Relaxed structures: Im-3m Li(100) on Fm-3m Pd(111)

5 cells of Li(100) on 9 of Pd(111), with [01-1] along [1-21]; the film is strained by +1.0% and −2.8% in the plane and +2.1% along its normal. The learned potential PET-MAD placed the film on the substrate, for up to three pairs of terminations. DFT then relaxed up to 6 Å on each side of the interface, with the rest of the substrate held and the rest of the film rigid, and the same atoms of each slab alone.

The interface (Li35Pd54), relaxed in r2SCAN+rVV10:
89
Lattice="0 4.7731 0 -12.4009 -2.3866 0 0 0 38.4" pbc="T T F"
Pd -11.02 -1.591 7.662
Pd -12.398 0.795 7.662
Pd -9.642 0.795 7.662
Pd -6.887 0.795 7.662
Pd -4.131 0.795 7.662
Pd -1.375 0.795 7.662
Pd -8.265 3.182 7.662
Pd -5.509 3.182 7.662
Pd -2.753 3.182 7.662
Pd -9.644 -0.799 9.918
Pd -6.888 -0.799 9.918
Pd -11.022 1.588 9.918
Pd -8.266 1.588 9.918
Pd -5.511 1.588 9.918
Pd -2.755 1.588 9.918
Pd 0.001 1.588 9.918
Pd -4.133 3.974 9.918
Pd -1.377 3.974 9.918
Pd -11.023 0 12.145
Pd -8.267 0 12.145
Pd -5.511 0 12.145
Pd -2.756 0 12.145
Pd 0 0 12.145
Pd -9.645 2.387 12.145
Pd -6.889 2.387 12.145
Pd -4.134 2.387 12.145
Pd -1.378 2.387 12.145
Pd -11.017 -1.593 14.38
Pd -12.394 0.796 14.376
Pd -9.64 0.793 14.382
Pd -6.888 0.795 14.379
Pd -4.131 0.799 14.375
Pd -1.372 0.801 14.375
Pd -8.263 3.18 14.38
Pd -5.51 3.182 14.378
Pd -2.752 3.186 14.372
Pd -12.387 -0.789 16.626
Pd -9.64 -0.798 16.636
Pd -6.882 -0.787 16.631
Pd -4.136 -0.788 16.616
Pd -11.011 1.592 16.631
Pd -8.268 1.599 16.633
Pd -5.511 1.59 16.626
Pd -2.755 1.603 16.617
Pd -1.368 3.989 16.61
Pd -10.998 0.018 18.932
Pd -8.258 0.002 18.898
Pd -5.49 0.012 18.94
Pd -2.755 -0.016 18.87
Pd -12.386 2.38 18.896
Pd -9.653 2.396 18.948
Pd -6.885 2.39 18.895
Pd -4.153 2.41 18.897
Pd -1.367 2.389 18.87
Li -2.813 1.565 20.694
Li -12.374 -0.807 20.784
Li -6.899 -0.806 20.828
Li -8.247 1.58 20.822
Li -1.386 3.979 20.846
Li -9.591 -0.792 20.914
Li -5.553 1.596 20.907
Li -11.059 1.589 21.025
Li -4.087 3.966 21.015
Li -1.575 1.736 22.978
Li -6.358 -0.779 23.64
Li -11 -0.748 23.636
Li -8.609 1.625 23.648
Li -4.206 1.573 23.612
Li -0.906 4.1 23.843
Li -8.639 -0.759 25.677
Li -11.12 1.628 25.677
Li -6.159 1.627 25.677
Li -1.199 1.627 25.677
Li -3.679 4.014 25.677
Li -11.122 -0.757 27.395
Li -6.162 -0.757 27.395
Li -8.642 1.63 27.395
Li -3.682 1.63 27.395
Li -1.201 4.016 27.395
Li -8.643 -0.752 29.114
Li -11.123 1.634 29.114
Li -6.163 1.634 29.114
Li -1.203 1.634 29.114
Li -3.683 4.021 29.114
Li -11.127 -0.751 30.997
Li -6.167 -0.751 30.997
Li -8.647 1.636 30.997
Li -3.687 1.636 30.997
Li -1.207 4.022 30.997

The strained slab of Im-3m Li(100) alone (Li35), relaxed in r2SCAN+rVV10:
35
Lattice="0 4.7731 0 -12.4009 -2.3866 0 0 0 24" pbc="T T F"
Li -11.2 -0.78 6.529
Li -6.24 -0.78 6.529
Li -8.72 1.607 6.529
Li -3.76 1.607 6.529
Li -1.279 3.994 6.529
Li -8.719 -0.78 8.405
Li -11.199 1.606 8.405
Li -6.239 1.606 8.405
Li -1.278 1.606 8.405
Li -3.758 3.993 8.405
Li -11.198 -0.782 10.187
Li -6.237 -0.782 10.187
Li -8.717 1.605 10.187
Li -3.757 1.605 10.187
Li -1.277 3.991 10.187
Li -8.716 -0.783 12
Li -11.197 1.603 12
Li -6.236 1.603 12
Li -1.276 1.603 12
Li -3.756 3.99 12
Li -11.199 -0.781 13.719
Li -6.239 -0.781 13.719
Li -8.719 1.606 13.719
Li -3.758 1.606 13.719
Li -1.278 3.992 13.719
Li -8.72 -0.776 15.438
Li -11.2 1.61 15.438
Li -6.24 1.61 15.438
Li -1.28 1.61 15.438
Li -3.76 3.997 15.438
Li -11.204 -0.775 17.321
Li -6.244 -0.775 17.321
Li -8.724 1.612 17.321
Li -3.764 1.612 17.321
Li -1.284 3.998 17.321
